Relaxed point defects in Bi2TeO6 (Cmce)

Each is one defect in a periodic cell, named by the atoms that it adds and removes. Nearby atoms may have rearranged, and its site needn't be the most stable one. Unless it was free, the lattice is the bulk crystal's, which may come from another functional.

Te in place of one O atom (Bi16O47Te9, charge +4), loosely relaxed in r2SCAN:
72
Lattice="2.6933 -8.3323 5.3858 2.6933 -8.3323 -5.3858 8.0799 8.3323 0" pbc="T T T"
Te 10.728 -0.113 -5.277
O 9.091 -0.78 -4.151
O 6.78 -4.207 -3.972
O 9.428 -4.105 -3.993
O 3.985 -9.163 -3.741
O 5.159 -6.655 -3.094
O 8.153 1.703 -3.114
Te 5.458 -8.453 -2.731
Bi 8.158 -5.425 -2.659
Te 8.018 -0.108 -2.695
Bi 10.838 -2.926 -2.586
Bi 5.491 -2.814 -2.601
Bi 2.666 -5.545 -2.395
O 7.796 -1.912 -2.222
O 5.691 -10.234 -2.11
O 9.746 0.08 -1.703
O 7.025 -7.874 -1.635
O 4.303 0.483 -1.511
O 4.111 -12.713 -1.44
O 4.021 -4.174 -1.409
O 9.391 4.157 -1.409
O 6.723 -4.126 -1.284
O 9.408 -4.122 -1.271
O 6.689 4.197 -1.307
O 6.997 0.472 -1.081
O 4.413 -8.287 -1.001
O 9.729 -8.218 -1.03
O 5.486 -1.848 -0.453
O 8.095 6.431 -0.432
O 7.843 -10.172 -0.257
Bi 2.642 -2.812 -0.151
O 10.908 -1.899 -0.187
Te 5.388 -13.395 -0.116
Te 10.729 -0.026 -0.053
Te 8.094 -8.325 -0.034
O 2.701 -6.458 -0.027
Bi 5.459 -5.41 0.047
Bi 8.009 -2.82 0.003
Te 5.464 -0.038 0.024
Bi 5.397 5.504 -0.025
Bi 10.385 -5.621 0.117
Bi 3.099 2.676 0.141
Bi 7.951 2.904 0.079
Bi 5.289 -10.185 0.176
O 8.175 -6.455 0.279
O 5.348 1.802 0.474
O 6.417 -8.418 1.02
O 9.158 -0.13 1.006
O 3.887 -0.501 1.105
O 4.131 -12.678 1.171
O 6.682 -12.738 1.159
O 4.03 -4.117 1.249
O 9.413 4.198 1.262
O 6.713 -4.152 1.375
O 9.399 -4.216 1.422
O 3.827 -8.591 1.546
O 9.058 -8.709 1.627
O 6.556 -0.539 1.582
Bi 2.707 -5.562 2.234
O 7.811 1.831 2.35
O 5.37 -6.374 2.372
Bi 7.988 -5.419 2.682
Te 8.117 0.007 2.694
Te 5.39 -8.187 2.806
Bi 5.269 -2.926 2.836
Bi 10.627 -2.825 2.778
O 5.535 -10.058 2.9
O 8.367 -1.846 2.977
O 9.618 0.47 3.783
O 3.992 -4.446 3.947
O 6.716 -4.165 4.083
O 4.296 -7.932 4.313

Te in place of one O atom (Bi16O47Te9, charge +6), loosely relaxed in r2SCAN:
72
Lattice="2.6933 -8.3323 5.3858 2.6933 -8.3323 -5.3858 8.0799 8.3323 0" pbc="T T T"
Te 10.7 -0.066 -5.341
O 5.869 -4.238 -4.2
O 9.116 -0.559 -4.22
O 9.264 -4.258 -4.068
O 3.764 -8.914 -3.818
O 5.141 -6.542 -3.165
Te 5.34 -8.341 -2.768
Bi 10.607 -2.966 -2.843
Te 7.999 -0.013 -2.713
Bi 2.908 -5.712 -2.553
Bi 8.275 -5.672 -2.623
O 5.474 -10.16 -2.309
Bi 5.711 -2.703 -2.16
O 7.963 -1.829 -2.214
O 6.857 -7.844 -1.578
O 9.531 0.504 -1.551
O 4.207 0.338 -1.532
O 1.429 -4.258 -1.402
O 9.504 -4.336 -1.365
O 3.993 -12.344 -1.33
O 4.183 -4.2 -1.327
O 6.905 -4.239 -1.312
O 6.927 -12.441 -1.08
O 4.168 -8.154 -1.053
O 9.601 -7.758 -1.064
O 6.877 0.454 -1.091
O 8.26 -10.053 -0.527
O 10.535 -1.746 -0.407
O 7.918 6.425 -0.4
Bi 4.598 -10.485 -0.321
Bi 3.054 2.337 -0.333
Bi 10.95 -5.603 -0.092
Bi 2.796 -2.973 -0.075
O 5.499 -1.873 -0.14
Te 8.017 -8.263 0.005
Bi 8.355 -2.999 0.025
Te 10.565 0.126 0.047
Bi 8.129 2.839 0.032
Bi 5.567 -5.52 0.141
Te 5.387 0.004 0.063
O 2.534 -6.39 0.429
O 7.929 -6.431 0.359
O 5.187 1.861 0.375
O 5.231 -14.947 0.52
Te 7.037 -11.595 0.626
O 6.384 -8.667 1.029
O 3.735 -0.377 1.054
O 9.008 -0.294 1.094
O 5.488 -12.574 1.299
O 9.796 -4.239 1.304
O 9.384 4.166 1.331
O 4.111 -4.182 1.448
O 6.911 -4.219 1.359
O 3.683 -8.743 1.538
O 9.056 -8.695 1.625
O 6.357 -0.241 1.733
O 10.666 -6.53 2.23
O 5.238 -6.524 2.445
O 7.923 1.905 2.379
Bi 8.387 -5.53 2.57
Te 5.305 -8.381 2.691
Bi 2.708 -5.355 2.662
Bi 5.603 -2.928 2.672
Te 8.025 0.049 2.747
Bi 10.934 -2.843 2.917
O 5.34 -10.201 3.031
O 8.059 -1.804 3.079
O 9.58 0.445 3.834
O 6.861 -4.318 4.01
O 9.522 -4.115 4.009
O 4.176 -8.048 4.294
Bi 8.138 -2.881 5.185

Te in place of one O atom (Bi16O47Te9, charge -2), loosely relaxed in r2SCAN:
72
Lattice="2.6933 -8.3323 5.3858 2.6933 -8.3323 -5.3858 8.0799 8.3323 0" pbc="T T T"
Te 2.701 -8.354 -5.269
O 9.174 -0.452 -4.289
O 6.66 -4.088 -4.105
O 3.941 -4.193 -3.981
O 3.846 -8.87 -3.756
O 5.749 -6.52 -3.483
O 8.065 1.785 -3.024
Bi 7.917 -5.484 -2.869
Te 5.499 -8.254 -2.835
Bi 2.585 -5.485 -2.678
Te 8.093 -0.053 -2.685
Bi 5.243 -2.863 -2.634
Bi 10.628 -2.944 -2.573
O 8.116 -1.9 -2.365
O 5.564 -10.023 -2.189
O 2.858 -1.788 -2.036
O 7.225 -7.872 -1.846
O 9.728 0.237 -1.687
O 4.338 -7.442 -1.599
O 4.424 0.358 -1.503
O 6.651 -12.413 -1.375
O 11.984 -4.353 -1.444
O 6.604 -4.179 -1.4
O 9.309 -4.236 -1.36
O 3.958 -4.113 -1.312
O 9.352 4.218 -1.334
O 9.91 -7.868 -1.166
O 7.107 0.303 -1.045
O 8.506 -10.119 -0.558
O 1.788 0.39 -0.587
O 10.815 -2.075 -0.386
O 5.635 -1.885 -0.378
O 8.177 6.516 -0.396
Te 8.344 -8.269 -0.185
Bi 7.972 -13.699 -0.063
Bi 5.095 -11.421 -0.115
Te 2.747 -8.354 -0.051
Bi 8.03 -2.897 -0.111
Bi 5.255 -5.327 0.043
Bi 2.515 -2.837 -0.008
Te 5.519 -0.065 0.038
Bi 8.047 2.86 0.042
Bi 10.59 -5.525 0.09
O 8.339 -6.418 0.247
O 2.451 -6.383 0.28
O 5.537 1.764 0.409
O 5.338 -14.872 0.541
Te 5.865 -8.53 0.618
O 3.946 -0.602 1.072
O 9.243 -0.499 1.057
O 6.688 -4.155 1.315
O 6.68 4.112 1.311
O 11.998 -4.272 1.406
O 9.35 -4.163 1.358
O 3.956 -4.139 1.361
O 9.324 4.14 1.354
O 9.217 -8.701 1.573
O 6.625 -0.458 1.641
O 8.24 1.787 2.234
O 3.634 -8.543 2.27
Bi 2.586 -5.568 2.476
Bi 7.976 -5.406 2.628
Te 8.268 -0.028 2.643
Bi 10.674 -2.864 2.742
Bi 5.245 -2.827 2.746
O 5.326 -6.356 2.83
Te 5.294 -8.241 3.122
O 8.346 -1.824 3.105
O 9.753 0.473 3.892
O 9.368 -4.181 3.995
O 6.727 -4.098 3.978
Bi 8.041 -2.866 5.312

Te in place of one O atom (Bi16O47Te9, charge -4), loosely relaxed in r2SCAN:
72
Lattice="2.6933 -8.3323 5.3858 2.6933 -8.3323 -5.3858 8.0799 8.3323 0" pbc="T T T"
Bi 5.362 -5.346 -5.186
O 9.338 -1.156 -4.553
O 3.882 -9.375 -3.996
O 6.743 -3.995 -4.03
O 4.004 -4.085 -3.875
O 5.562 -6.057 -2.895
Te 8.074 0.091 -2.753
Te 5.438 -8.378 -2.679
Bi 7.848 -5.394 -2.745
Bi 10.59 -2.824 -2.653
Bi 5.377 -2.725 -2.6
O 7.952 -1.802 -2.25
O 5.686 -10.209 -2.226
Bi 3.254 -5.606 -2.239
O 4.438 0.323 -1.741
O 7.107 -7.943 -1.631
O 1.489 -4.337 -1.455
O 12.06 -4.026 -1.492
O 9.836 0.449 -1.494
O 9.257 -4.04 -1.372
O 6.707 -4.096 -1.313
O 6.692 -12.457 -1.237
O 4.184 -3.965 -1.148
O 7.036 0.512 -1.072
O 9.764 -7.981 -1.029
O 4.372 -7.927 -0.847
O 8.482 6.148 -0.732
O 8.132 -10.179 -0.36
O 5.629 -1.746 -0.362
O 10.889 -1.825 -0.324
Bi 5.252 -11.17 -0.11
Bi 7.934 -2.698 -0.097
Te 8.158 7.845 -0.08
Te 8.085 -8.341 -0.023
Bi 10.295 -5.487 0.035
Bi 2.605 -2.815 -0.039
Te 5.431 0.094 -0.042
Te 2.744 -8.313 0.082
Bi 8.071 2.886 0.068
Bi 5.439 -5.379 0.225
O 8.009 -6.468 0.322
O 5.269 1.943 0.259
Te 5.005 -14.623 0.483
O 2.644 -6.481 0.537
O 6.446 -8.648 1.006
O 9.144 -0.386 1.042
O 3.878 -0.336 0.97
O 12.028 -4.288 1.098
O 9.23 -4.06 1.319
O 6.705 4.156 1.291
O 9.368 4.206 1.275
O 6.665 -4.077 1.361
O 3.984 -4.153 1.454
O 9.091 -8.735 1.551
O 6.471 -0.132 1.613
O 3.792 -8.785 1.703
O 10.193 -6.248 2.236
O 5.329 -6.52 2.348
O 8.187 1.84 2.41
Bi 10.874 -3.1 2.573
Te 5.437 -8.36 2.682
Bi 8.093 -5.468 2.665
Bi 2.589 -5.384 2.656
Te 8.11 -0.02 2.671
Bi 5.315 -2.838 2.84
O 7.925 -1.863 2.941
O 5.613 -10.201 2.998
O 9.761 0.013 3.628
O 6.628 -4.175 4.043
O 9.451 -4.195 3.995
O 4.44 -8.106 4.29
Bi 8.049 -2.876 5.245

Te in place of one O atom (Bi16O47Te9, charge +3, atomic moments summing to 0.9 μB), loosely relaxed in r2SCAN:
72
Lattice="2.6933 -8.3323 5.3858 2.6933 -8.3323 -5.3858 8.0799 8.3323 0" pbc="T T T"
O 9.06 -0.451 -4.314
O 6.613 -4.219 -4.009
O 9.433 -4.151 -3.996
O 3.647 -8.651 -3.828
O 5.11 -6.431 -2.951
O 8.189 1.806 -2.965
Te 2.796 -4.122 -2.862
O 5.762 -10.29 -2.704
Te 5.614 -8.331 -2.746
Bi 8.11 -5.433 -2.685
Bi 10.714 -2.901 -2.663
Te 7.994 -0.043 -2.73
Bi 2.87 -6.965 -2.577
Bi 5.722 -2.66 -2.519
O 7.91 -1.916 -2.463
O 7.178 -7.87 -1.73
O 1.482 -3.653 -1.586
O 9.588 -0.146 -1.591
O 4.053 -12.473 -1.472
O 4.375 0.841 -1.45
O 9.452 -4.151 -1.341
O 6.772 -4.14 -1.26
O 4.039 -3.934 -1.285
O 6.757 4.228 -1.318
O 6.762 -12.505 -1.106
O 4.108 -8.236 -1.053
O 9.721 -7.83 -1.017
O 7.103 0.339 -1.032
O 5.286 -1.662 -0.401
O 8.022 6.542 -0.438
Bi 5.253 -10.907 -0.348
O 8.188 -10.055 -0.334
O 10.733 -2.004 -0.179
Bi 2.848 2.741 -0.067
Te 8.066 -8.216 -0.006
Bi 8.173 -2.909 0
Te 5.472 0.16 -0.013
Bi 5.362 5.431 0.003
Bi 10.882 -5.394 0.089
Bi 8.009 2.827 0.125
Bi 5.528 -5.451 0.151
Bi 2.813 -2.75 0.247
Te 10.695 -0.162 0.196
O 2.423 -6.628 0.306
O 8.024 -6.353 0.281
O 5.702 1.973 0.439
O 5.107 -14.847 0.538
O 6.368 -8.368 0.842
O 3.773 0.082 0.94
O 4.043 -12.201 1.171
O 1.382 -4.124 1.246
O 9.081 -0.511 1.208
O 6.791 -4.171 1.404
O 9.467 -4.158 1.352
O 4.094 -4.138 1.395
O 6.41 -0.425 1.647
O 3.725 -8.756 1.716
O 8.988 -8.497 1.73
O 6.161 -10.861 1.839
O 7.946 1.851 2.255
O 5.247 -6.418 2.367
Bi 8.185 -5.475 2.627
Bi 2.739 -5.439 2.626
Te 5.433 -8.254 2.718
Te 7.973 0.033 2.734
Bi 10.469 -2.634 2.773
Bi 5.484 -2.89 2.884
O 8.056 -1.805 3.178
O 9.603 0.487 3.729
O 6.8 -4.273 4.074
O 4.134 -7.74 4.346
Te 10.665 0.034 5.295

Te in place of one O atom (Bi16O47Te9, charge +5, atomic moments summing to 0.9 μB), loosely relaxed in r2SCAN:
72
Lattice="2.6933 -8.3323 5.3858 2.6933 -8.3323 -5.3858 8.0799 8.3323 0" pbc="T T T"
O 9.143 -0.672 -4.205
O 6.784 -4.199 -3.979
O 9.434 -4.11 -3.993
O 3.909 -9.024 -3.77
O 5.191 -6.613 -3.075
O 8.133 1.729 -3.101
Te 5.458 -8.414 -2.734
Bi 8.151 -5.422 -2.661
Te 8.019 -0.079 -2.689
Bi 10.837 -2.945 -2.581
Bi 5.491 -2.819 -2.61
Bi 2.673 -5.568 -2.376
O 7.857 -1.9 -2.281
O 5.61 -10.222 -2.172
O 9.738 0.108 -1.697
O 7.025 -7.887 -1.636
O 4.275 0.493 -1.497
O 4.119 -12.745 -1.413
O 4.029 -4.177 -1.405
O 9.4 4.136 -1.397
O 6.732 -4.118 -1.292
O 9.421 -4.125 -1.281
O 6.691 4.182 -1.313
O 6.99 0.459 -1.082
O 4.414 -8.269 -0.999
O 9.735 -8.232 -1.022
O 5.489 -1.846 -0.457
O 8.123 6.404 -0.459
O 7.816 -10.173 -0.269
O 10.905 -1.892 -0.197
Te 5.385 -13.403 -0.087
Bi 2.661 -2.839 -0.145
Te 8.091 -8.333 -0.031
O 2.704 -6.457 -0.015
Bi 5.47 -5.408 0.045
Bi 8.013 -2.818 -0.008
Te 5.457 -0.041 0.028
Te 10.724 -0.022 -0.049
Bi 5.398 5.489 -0.031
Te 8.048 8.183 0.036
Bi 5.275 -10.176 0.142
Bi 10.375 -5.641 0.107
Bi 3.105 2.678 0.137
Bi 7.954 2.898 0.08
O 8.17 -6.463 0.276
O 5.36 1.797 0.479
O 6.416 -8.429 1.033
O 9.165 -0.135 1.029
O 3.866 -0.493 1.1
O 6.683 -12.751 1.172
O 4.125 -12.695 1.189
O 4.031 -4.136 1.257
O 9.412 4.187 1.277
O 9.385 -4.221 1.403
O 6.71 -4.138 1.378
O 9.076 -8.72 1.615
O 3.824 -8.609 1.555
O 6.551 -0.552 1.592
Bi 2.705 -5.577 2.24
O 5.339 -6.384 2.385
O 7.843 1.819 2.384
Bi 7.989 -5.418 2.679
Bi 10.651 -2.873 2.749
Te 8.104 -0.007 2.701
Te 5.385 -8.195 2.802
Bi 5.262 -2.939 2.826
O 5.512 -10.056 2.932
O 8.399 -1.841 2.999
O 9.644 0.489 3.827
O 3.984 -4.483 3.969
O 6.719 -4.148 4.083
O 4.274 -7.9 4.353

Te in place of one O atom (Bi16O47Te9, charge +7, atomic moments summing to 0.9 μB), loosely relaxed in r2SCAN:
72
Lattice="2.6933 -8.3323 5.3858 2.6933 -8.3323 -5.3858 8.0799 8.3323 0" pbc="T T T"
Te 10.685 -0.032 -5.329
O 5.93 -4.182 -4.229
O 9.116 -0.558 -4.213
O 3.751 -8.869 -3.81
O 5.155 -6.523 -3.129
Te 5.335 -8.337 -2.762
Bi 10.605 -2.973 -2.847
Te 7.997 -0.011 -2.711
Bi 8.254 -5.663 -2.642
Bi 2.931 -5.706 -2.542
O 5.444 -10.165 -2.327
Bi 5.681 -2.699 -2.157
O 7.94 -1.828 -2.216
O 6.862 -7.879 -1.557
O 9.545 0.505 -1.554
O 4.188 0.36 -1.514
O 1.436 -4.259 -1.408
O 9.489 -4.331 -1.38
O 6.846 4.213 -1.37
O 4.18 -4.199 -1.304
O 6.89 -4.22 -1.328
O 12.069 -4.033 -1.306
O 6.93 -12.431 -1.12
O 6.872 0.454 -1.093
O 4.183 -8.159 -1.042
O 9.58 -7.859 -1.044
O 8.181 -10.113 -0.463
O 10.557 -1.755 -0.409
Bi 3.085 2.316 -0.367
O 7.927 6.453 -0.399
Bi 4.603 -10.511 -0.335
Bi 10.899 -5.632 -0.112
Bi 2.778 -2.967 -0.06
O 5.474 -1.874 -0.146
Te 7.998 -8.248 0.034
Bi 8.358 -2.992 0.013
Te 10.576 0.121 0.047
Bi 8.128 2.831 0.02
Bi 5.556 -5.515 0.125
Te 5.39 0.004 0.068
O 2.557 -6.391 0.422
O 7.93 -6.42 0.363
O 5.198 1.863 0.376
O 5.192 -14.905 0.542
Te 7.127 -11.583 0.537
O 6.408 -8.746 1.069
O 3.726 -0.354 1.057
O 9.016 -0.284 1.092
O 5.633 -12.475 1.338
O 6.911 -4.215 1.334
O 9.795 -4.24 1.295
O 6.568 4.07 1.311
O 9.377 4.149 1.336
O 3.696 -8.767 1.534
O 4.119 -4.192 1.451
O 9.049 -8.708 1.62
O 6.357 -0.269 1.725
O 10.654 -6.532 2.23
O 5.249 -6.532 2.429
O 7.884 1.888 2.404
Bi 8.398 -5.523 2.566
Bi 2.698 -5.377 2.645
Bi 5.626 -2.939 2.61
Te 5.285 -8.383 2.706
Te 8.019 0.032 2.745
Bi 10.933 -2.829 2.923
O 5.316 -10.192 3.085
O 8.069 -1.82 3.065
O 9.558 0.463 3.849
O 6.866 -4.315 3.99
O 4.152 -7.986 4.297
Bi 8.162 -2.887 5.184

Te in place of one Bi atom (Bi15O48Te9, charge +3), loosely relaxed in r2SCAN:
72
Lattice="2.6933 -8.3323 5.3858 2.6933 -8.3323 -5.3858 8.0799 8.3323 0" pbc="T T T"
Bi 5.315 -5.457 -5.262
O 9.172 -0.307 -4.29
O 6.699 -4.178 -3.999
O 3.838 -8.74 -3.852
O 5.446 -6.467 -3.066
Te 5.377 -8.285 -2.734
Bi 8.01 -5.542 -2.748
Te 2.699 -3.894 -2.68
Te 8.1 0.058 -2.702
Bi 10.625 -2.948 -2.612
Bi 5.766 -2.632 -2.556
O 5.449 -10.197 -2.536
O 2.747 -1.998 -2.321
O 8.033 -1.823 -2.345
O 4.313 0.202 -1.702
O 6.975 -8.038 -1.624
O 9.657 0.395 -1.606
O 6.732 -12.456 -1.356
O 3.99 -4.099 -1.37
O 12.089 -4.139 -1.366
O 1.36 -4.05 -1.397
O 9.407 -4.255 -1.31
O 6.747 -4.158 -1.313
O 6.719 4.205 -1.308
O 4.352 -8.071 -1.081
O 9.682 -7.854 -1.107
O 6.974 0.411 -1.085
Bi 5.34 -11 -0.395
O 8.188 -10.176 -0.398
O 10.827 -1.851 -0.413
O 8.081 6.534 -0.356
O 5.517 -1.857 -0.323
Te 5.383 -16.614 -0.003
Te 8.09 -8.352 -0.02
Bi 8.105 -2.965 0.001
Te 5.391 -0.01 -0.011
Te 10.762 -0.018 -0.036
Bi 5.341 5.39 0
Bi 5.417 -5.518 0.117
Bi 10.838 -5.459 0.124
Bi 8.101 2.845 0.087
O 5.41 -14.782 0.261
O 5.225 1.825 0.307
O 2.664 -6.549 0.421
O 7.915 -6.534 0.382
Bi 2.694 -2.709 0.374
O 3.789 -0.419 1.046
O 6.495 -8.842 1.093
O 9.213 -0.475 1.128
O 4.054 -4.157 1.348
O 4.084 -12.243 1.373
O 6.696 -12.237 1.374
O 6.778 -4.253 1.376
O 9.457 -4.193 1.378
O 6.689 4.065 1.354
O 9.417 4.175 1.353
O 3.834 -8.843 1.569
O 9.192 -8.737 1.577
O 6.468 -0.334 1.628
O 8.056 1.861 2.249
O 5.326 -6.527 2.261
O 10.58 -6.46 2.319
Te 5.386 -8.364 2.626
Bi 2.71 -5.488 2.671
Bi 8.152 -5.533 2.671
Te 8.071 0.039 2.675
Bi 5.503 -2.928 2.79
Bi 10.381 -2.611 2.834
O 8.143 -1.823 3.08
O 9.684 0.387 3.735
O 6.737 -4.225 4.088
O 4.351 -8.053 4.238

Te in place of one Bi atom (Bi15O48Te9, charge +1), loosely relaxed in r2SCAN:
72
Lattice="2.6933 -8.3323 5.3858 2.6933 -8.3323 -5.3858 8.0799 8.3323 0" pbc="T T T"
O 9.297 -0.4 -4.28
O 3.872 -4.166 -3.951
O 6.581 -4.153 -4.046
O 9.297 -4.187 -4.018
O 3.93 -8.763 -3.828
O 5.466 -6.492 -3.082
O 8.077 1.84 -3.073
Bi 7.878 -5.437 -2.752
Te 5.467 -8.318 -2.693
Te 2.559 -5.065 -2.749
Te 8.169 0.02 -2.691
Bi 10.566 -2.864 -2.624
Bi 5.286 -2.784 -2.608
O 5.556 -10.16 -2.325
O 2.884 -1.786 -2.257
O 8.227 -1.822 -2.314
O 7.068 -7.94 -1.596
O 9.761 0.383 -1.593
O 4.37 0.453 -1.578
O 1.333 -4.106 -1.452
O 3.864 -4.144 -1.419
O 6.591 -4.109 -1.35
O 12.001 -4.115 -1.353
O 6.637 -12.453 -1.318
O 9.301 -4.156 -1.324
O 4.396 -7.965 -1.082
O 9.763 -7.926 -1.105
O 7.078 0.378 -1.079
O 8.238 -10.158 -0.39
O 5.527 -1.821 -0.405
O 10.954 -1.824 -0.386
O 8.278 6.545 -0.417
Bi 5.206 -11.093 -0.174
Bi 7.92 -2.863 -0.066
Te 2.774 -8.316 -0.008
Te 8.164 -8.327 -0.001
Bi 2.525 -2.782 -0.028
Te 0.083 0.047 0.005
Te 5.472 0.011 -0.001
Bi 7.889 -13.79 0.07
Bi 5.238 -5.455 0.1
Bi 10.614 -5.46 0.086
Bi 7.886 2.866 0.092
O 5.472 -14.795 0.4
O 2.776 -6.492 0.393
O 8.157 -6.49 0.373
O 5.502 1.842 0.401
O 6.603 -8.735 1.114
O 3.904 -0.399 1.102
O 9.306 -0.422 1.122
O 6.663 -4.184 1.337
O 3.953 -4.145 1.333
O 9.31 4.194 1.295
O 12.1 -4.168 1.386
O 9.37 -4.147 1.36
O 9.286 -8.756 1.582
O 3.914 -8.744 1.583
O 6.602 -0.437 1.584
O 5.464 -6.479 2.282
O 8.137 1.844 2.284
Bi 2.521 -5.411 2.604
Bi 7.964 -5.44 2.628
Te 5.47 -8.308 2.694
Te 8.16 0.016 2.69
Bi 5.272 -2.871 2.767
Bi 10.554 -2.765 2.771
O 8.272 -1.816 3.098
O 9.751 0.429 3.794
O 6.652 -4.162 4.03
O 9.364 -4.101 4.067
O 4.366 -7.872 4.271
Bi 7.9 -2.871 5.338
